Relaxed structures from a DFT study of one Mg atom on free-standing graphene with a single C vacancy

They can include metastable forms and reference structures, such as a clean host or a free molecule. Learned potentials proposed many of the starting structures, and made any amorphous part.

A slab (C71Mg), relaxed in r2SCAN+rVV10:
72
Lattice="14.7285 0 0 -7.3642 12.7552 0 0 0 14" pbc="T T F"
C 7.363 0.001 6.013
C 7.363 1.418 6.013
C 6.136 2.127 6.025
C 8.59 2.127 6.025
C 6.137 3.544 6.014
C 8.589 3.544 6.013
C 4.909 4.252 6.027
C 7.363 4.252 6.003
C 9.816 4.252 6.026
C -2.457 5.672 6.03
C -0.001 5.673 6.047
C 2.455 5.672 6.03
C 4.909 5.669 6.017
C 7.363 5.668 6.016
C 9.817 5.669 6.017
C -1.229 6.379 6.02
C 1.226 6.379 6.02
C 3.681 6.378 6.017
C 6.136 6.377 6.029
C 8.589 6.377 6.029
C 11.044 6.377 6.017
C -3.682 7.793 6.03
C -1.228 7.795 5.999
C 1.226 7.795 5.999
C 3.679 7.793 6.031
C -2.455 8.503 6.019
C -0.002 8.504 5.994
C 2.452 8.503 6.02
C -2.453 9.919 6.045
C -0.001 9.92 5.998
C 2.45 9.919 6.047
C -1.228 10.629 6.017
C 1.224 10.629 6.017
C -1.226 12.046 6.026
C 1.223 12.046 6.027
C 4.916 0.002 6.083
C 9.81 0.002 6.083
C 4.912 1.419 6.08
C 9.814 1.419 6.079
C 3.682 2.127 6.14
C 11.044 2.127 6.139
C 3.684 3.546 6.082
C 11.042 3.546 6.081
C -0.001 4.259 6.136
C 2.459 4.258 6.086
C 12.267 4.258 6.085
C 6.135 7.791 6.085
C 8.591 7.791 6.084
C 4.905 8.496 6.088
C 7.363 8.503 6.144
C 9.82 8.496 6.086
C -3.678 10.626 6.134
C 3.674 10.626 6.137
C -1.235 3.558 6.172
C 1.233 3.558 6.172
C -4.901 9.908 6.172
C 4.898 9.908 6.175
C -3.667 12.045 6.17
C 3.664 12.045 6.172
C 2.465 1.424 6.276
C 12.261 1.424 6.275
C -1.237 2.144 6.327
C 1.234 2.145 6.328
C 7.363 9.908 6.281
C -6.126 10.614 6.329
C 6.123 10.613 6.333
C -4.891 12.753 6.326
C 4.887 12.753 6.329
C -0.001 1.522 6.537
C -6.048 11.995 6.537
C 6.043 11.994 6.545
Mg 0.002 0.002 8.006

A slab (C71Mg), relaxed in r2SCAN+rVV10:
72
Lattice="14.7285 0 0 -7.3642 12.7552 0 0 0 14" pbc="T T F"
C 2.534 1.465 5.947
C 3.74 2.161 5.921
C 4.917 0.019 5.997
C 4.95 1.437 5.952
C 6.17 2.142 6.004
C 3.719 3.57 5.951
C 6.166 3.561 6.036
C 2.474 4.252 5.994
C 4.939 4.275 6.003
C 2.454 5.663 6.025
C 3.679 6.375 6.05
C -1.234 12.05 6.029
C 7.36 0.001 6.053
C 2.478 0.067 6.067
C 7.386 1.421 6.067
C 1.297 2.117 6.069
C 1.255 3.534 6.062
C 7.387 4.266 6.134
C -0.009 5.636 6.133
C 4.922 5.687 6.065
C 1.213 6.354 6.068
C 1.2 7.774 6.074
C 3.661 7.785 6.103
C -0.028 8.488 6.096
C 2.423 8.483 6.094
C -2.489 9.932 6.134
C -0.033 9.909 6.076
C 2.41 9.896 6.145
C -1.256 10.63 6.07
C 1.192 10.614 6.096
C 1.207 12.035 6.106
C -3.679 12.077 6.064
C 8.613 2.123 6.168
C 8.611 3.546 6.19
C 0.011 4.207 6.163
C 7.375 5.686 6.189
C -1.236 6.356 6.186
C 6.144 6.399 6.166
C -1.253 7.782 6.151
C -2.479 8.509 6.186
C 4.88 8.493 6.209
C -3.717 10.664 6.164
C 2.43 12.737 6.213
C 0.178 1.317 6.32
C 9.829 1.401 6.261
C -1.187 3.45 6.285
C 11.067 3.513 6.309
C 9.838 4.245 6.257
C 12.303 4.197 6.299
C -2.45 5.639 6.254
C 9.823 5.672 6.266
C -3.683 6.379 6.269
C 8.595 6.399 6.256
C -3.707 7.816 6.255
C 6.126 7.813 6.259
C 8.575 7.829 6.308
C 9.785 8.558 6.299
C 4.847 9.893 6.347
C -4.972 10.004 6.285
C 3.624 10.596 6.285
C 3.628 12.007 6.349
C -6.141 12.252 6.305
C 13.566 1.979 6.382
C 11.073 2.09 6.363
C 7.346 8.545 6.362
C 8.494 10.762 6.38
C 12.288 1.347 6.509
C 7.308 9.968 6.508
C 6.027 10.601 6.668
C 4.831 12.675 6.666
C 5.944 11.934 7.076
Mg 0.115 0.065 8.079
